Relaxed crystal structures

AgBC4N4 (P-43m), relaxed in r2SCAN+rVV10:
{"group": "P-43m", "cell": {"a": 5.717}, "sites": [["Ag", "1a", 0, 0, 0], ["B", "1b", 0.5, 0.5, 0.5], ["C", "4e", 0.3403, 0.3403, 0.3403], ["N", "4e", 0.2242, 0.2242, 0.2242]]}

Sr(SCN)2 (C2/c), relaxed in r2SCAN+rVV10:
{"group": "C2/c", "cell": {"a": 9.859, "b": 6.579, "c": 8.033, "beta": 91.6}, "sites": [["Sr", "4e", 0, 0.0936, 0.25], ["C", "8f", 0.1187, 0.3634, 0.8974], ["N", "8f", 0.0584, 0.2223, 0.9473], ["S", "8f", 0.2035, 0.4454, 0.3261]]}

Sr(SCN)2 (C2/c), relaxed in PBEsol:
{"group": "C2/c", "cell": {"a": 9.94, "b": 6.52, "c": 8.018, "beta": 90.52}, "sites": [["Sr", "4e", 0, 0.0923, 0.25], ["C", "8f", 0.1202, 0.364, 0.8968], ["N", "8f", 0.0601, 0.2203, 0.9481], ["S", "8f", 0.2044, 0.4425, 0.3241]]}

CuC3N3H5SBr (P21/c), relaxed in r2SCAN+rVV10:
{"group": "P2_1/c", "cell": {"a": 5.384, "b": 13.117, "c": 10.544, "beta": 113.45}, "sites": [["Cu", "4e", 0.2435, 0.0023, 0.4884], ["C", "4e", 0.2493, 0.7343, 0.251], ["C", "4e", 0.3814, 0.1196, 0.2506], ["C", "4e", 0.4204, 0.1316, 0.052], ["N", "4e", 0.1957, 0.0633, 0.1524], ["N", "4e", 0.2187, 0.0694, 0.0287], ["N", "4e", 0.475, 0.6651, 0.3148], ["H", "4e", 0.0554, 0.0153, 0.1624], ["H", "4e", 0.1046, 0.7002, 0.156], ["H", "4e", 0.1538, 0.7477, 0.323], ["H", "4e", 0.3229, 0.6932, 0.7288], ["H", "4e", 0.4951, 0.1549, 0.9757], ["S", "4e", 0.444, 0.1314, 0.4212], ["Br", "4e", 0.1666, 0.0747, 0.6888]]}

Cu(NH3)2(C2N3)2 (P21/c), relaxed in r2SCAN+rVV10:
{"group": "P2_1/c", "cell": {"a": 6.709, "b": 9.668, "c": 6.736, "beta": 110.38}, "sites": [["Cu", "2a", 0, 0, 0], ["C", "4e", 0.1375, 0.2133, 0.4071], ["C", "4e", 0.2612, 0.505, 0.0179], ["N", "4e", 0.1141, 0.1667, 0.9052], ["N", "4e", 0.1482, 0.0826, 0.3792], ["N", "4e", 0.2788, 0.5922, 0.5501], ["N", "4e", 0.3565, 0.5941, 0.1282], ["H", "4e", 0.2956, 0.6905, 0.6088], ["H", "4e", 0.3075, 0.5959, 0.4107], ["H", "4e", 0.3938, 0.5317, 0.6522]]}

CdC6O2N10H8 (Fdd2), relaxed in r2SCAN+rVV10:
{"group": "Fdd2", "cell": {"a": 16.035, "b": 19.308, "c": 7.395}, "sites": [["Cd", "8a", 0, 0, 0.0002], ["C", "16b", 0.0366, 0.1427, 0.7757], ["C", "16b", 0.1039, 0.3611, 0.4036], ["C", "16b", 0.1019, 0.1931, 0.7161], ["O", "16b", 0.0487, 0.0796, 0.7772], ["N", "16b", 0.0226, 0.1285, 0.2523], ["N", "16b", 0.0359, 0.3275, 0.3334], ["N", "16b", 0.0642, 0.1854, 0.2701], ["N", "16b", 0.0724, 0.0799, 0.1791], ["N", "16b", 0.1074, 0.4267, 0.4586], ["H", "16b", 0.0418, 0.2743, 0.318], ["H", "16b", 0.0749, 0.2402, 0.6603], ["H", "16b", 0.1111, 0.4583, 0.0842], ["H", "16b", 0.1435, 0.1682, 0.62]]}

CdC6O2N10H8 (P21/c), relaxed in r2SCAN+rVV10:
{"group": "P2_1/c", "cell": {"a": 7.402, "b": 10.857, "c": 7.71, "beta": 89.69}, "sites": [["Cd", "2a", 0, 0, 0], ["N", "4e", 0.2327, 0.1357, 0.9207], ["C", "4e", 0.37, 0.1861, 0.9444], ["N", "4e", 0.5167, 0.2492, -0.0327], ["C", "4e", 0.6633, 0.1958, 1.0207], ["N", "4e", 0.7982, 0.1538, 1.0717], ["O", "4e", 0.0956, -0.0179, 0.2824], ["C", "4e", 0.2348, 0.0163, 0.3612], ["N", "4e", 0.3985, 0.0215, 0.278], ["N", "4e", 0.2315, 0.0427, 0.5298], ["H", "4e", 0.3869, 0.02, 0.1478], ["H", "4e", 0.489, 0.0836, 0.3238], ["H", "4e", 0.3434, 0.0719, 0.5913], ["H", "4e", 0.1121, 0.0394, 0.5968]]}
